Relaxed structures: In0.1875Al0.1875Ga0.625As/AlAs0.8125P0.1875 on GaAs(001)

Each layer is strained to the substrate's lattice, and an alloy is one quasirandom cell.

A superlattice of the two layers (Al28As44Ga15In5P4), relaxed in r2SCAN:
96
Lattice="7.9917 0 0 0 7.9917 0 0 0 34.2481" pbc="T T T"
Ga 7.964 4.021 0.723
Ga 4.013 4.056 0.671
Ga 4.025 7.93 0.716
In 7.97 7.975 0.738
As 2.016 4.103 2.064
As 5.961 4.009 2.161
As 2.103 7.883 2.189
As 5.898 7.986 2.286
In 2.04 2.036 3.616
Ga 5.939 2.039 3.638
Al 2.031 5.953 3.638
Ga 5.956 5.96 3.655
As 0.004 5.897 5.006
As 7.898 2.089 5.069
As 3.99 5.976 5.123
As 4.077 2.002 5.203
Ga 4.006 4.007 6.567
Ga 7.969 4.007 6.553
Ga 4.017 7.97 6.579
In 7.983 7.973 6.56
As 2.004 3.994 7.966
As 5.977 4.009 7.99
As 2.093 7.991 8.083
As 5.909 7.983 8.103
Al 2.028 2.032 9.438
Ga 5.953 2.036 9.449
Al 2.029 5.958 9.436
Ga 5.955 5.959 9.449
As 7.989 2.091 10.798
As 7.982 5.902 10.78
As 3.989 2.018 10.921
As 4.002 5.972 10.904
Ga 7.964 4.008 12.303
Ga 4.022 7.981 12.32
In 7.973 7.982 12.308
Ga 4.008 4.005 12.351
As 1.979 4.085 13.701
As 5.998 3.994 13.789
As 2.094 7.9 13.78
As 5.908 0.007 13.865
Al 2.012 5.973 15.233
Ga 5.978 5.979 15.241
In 2.003 2.018 15.255
Ga 5.98 2.018 15.257
As 0.002 5.994 16.648
As 3.991 5.969 16.681
As 4.088 2.015 16.781
As 7.893 1.998 16.767
Al 7.971 4.029 18.121
Al 4.016 7.966 18.112
Al 7.971 7.958 18.119
Al 4.016 4.016 18.15
As 1.993 4.01 19.527
As 2.001 7.977 19.513
As 5.999 4.028 19.571
As 5.99 7.958 19.557
Al 1.993 1.995 20.92
Al 5.999 1.995 20.931
Al 2.035 5.996 20.968
Al 5.959 5.996 21.012
As 3.993 1.998 22.329
P 3.986 5.994 22.347
As 0.004 1.996 22.353
As 0.012 5.996 22.369
Al 3.994 4.034 23.708
Al 3.994 7.954 23.707
Al 0.005 0.001 23.775
Al 0.005 3.995 23.775
As 2.024 4 25.16
As 5.971 4.001 25.155
As 2.023 7.988 25.156
As 5.973 7.987 25.151
Al 2.05 1.996 26.566
Al 5.946 1.996 26.565
Al 2.044 5.997 26.575
Al 5.952 5.997 26.574
As 0.004 1.998 27.94
P 3.996 1.99 27.93
As 0.003 5.996 27.943
P 3.997 6.003 27.934
Al 3.995 3.994 29.235
Al 3.995 0.004 29.272
Al 0.006 4 29.355
Al 0.006 7.989 29.358
As 5.969 0.002 30.726
As 2.049 4.003 30.711
As 5.949 3.996 30.694
As 2.027 7.987 30.743
Al 2.031 2.014 32.132
Al 5.966 2.013 32.122
Al 5.926 5.981 32.121
Al 2.074 5.981 32.16
As 7.975 5.906 33.439
As 7.989 2.091 33.483
P 4.022 6.003 33.543
As 4.004 1.988 33.583
